Relaxed point defects in Mg2ZnTe3 (Cc)

Each is one defect in a periodic cell, named by the atoms that it adds and removes. Nearby atoms may have rearranged, and its site needn't be the most stable one. Unless it was free, the lattice is the bulk crystal's, which may come from another functional.

One interstitial S atom (Mg24STe36Zn12), relaxed in r2SCAN+rVV10 with the lattice free:
73
Lattice="9.022 -6.7124 7.2394 9.0825 6.7609 7.2088 12.881 -0.0077 29.0584" pbc="T T T"
Zn 2.563 1.002 3.642
Te 5.161 -3.502 4.459
Te 5.047 1.053 4.543
Mg 8.949 -5.643 7.222
Zn 9.022 -1.094 7.222
Mg 5.118 1.092 7.293
Te 7.763 -3.272 8.075
Te 7.758 1.021 8.2
Mg 7.749 -3.32 10.848
Mg 11.616 -1.158 10.838
Mg 11.599 3.382 10.814
Zn 7.756 1.055 10.859
Te 10.371 -3.494 11.732
Te 10.255 1.106 11.715
Te 14.243 -1.089 11.812
Te 6.477 -1.046 11.873
Te 10.359 5.664 11.852
Mg 14.215 3.362 14.431
Mg 10.32 -3.401 14.504
Zn 14.193 -1.088 14.453
Mg 10.315 1.113 14.494
Te 16.692 -1.15 15.307
Te 12.946 -3.25 15.363
Te 8.954 -1.14 15.41
Te 12.962 1.066 15.377
Te 12.846 5.593 15.371
Zn 12.988 1.167 18.001
Mg 12.909 -3.344 18.128
Mg 16.779 -1.133 18.084
Te 11.715 -0.949 18.946
Te 15.463 1.173 18.927
Te 15.542 -3.472 18.972
Te 11.693 3.272 18.957
Zn 12.021 -0.794 21.504
Mg 15.502 -3.432 21.738
Zn 19.367 -1.088 21.75
Mg 15.626 1.232 21.701
Zn 15.538 5.692 21.746
Te 18.121 -3.265 22.634
Te 14.331 -1.046 22.605
Te 18.187 1.068 22.749
Te 14.328 3.499 22.652
Mg 18.041 -3.346 25.413
Mg 14.137 -1.166 25.396
Mg 21.948 -1.079 25.379
Zn 18.064 1.07 25.414
Mg 14.227 3.379 25.446
Mg 18.085 5.588 25.412
Te 16.657 -5.62 26.278
Te 12.799 1.107 26.256
Te 20.582 1.184 26.268
Te 16.873 3.246 26.339
Te 16.771 -1.052 26.376
Mg 20.756 -3.405 28.952
Zn 16.703 -1.162 29.047
Mg 20.621 0.941 29.027
Mg 16.848 3.156 29.136
Te 19.229 -1.314 29.872
Te 19.362 -5.578 30.008
Te 15.395 0.92 30.04
Te 23.254 1.078 29.961
Te 19.219 4.782 29.976
S 18.957 2.261 30.184
Mg 19.273 3.258 32.494
Zn 23.225 1.073 32.633
Mg 19.307 -1.177 32.652
Te 21.924 3.252 33.398
Te 21.944 -1.042 33.608
Mg 21.882 3.289 36.194
Mg 25.774 1.06 36.27
Te 24.393 -1.224 37.116
Te 24.515 3.412 37.09
Zn 28.372 1.059 39.917
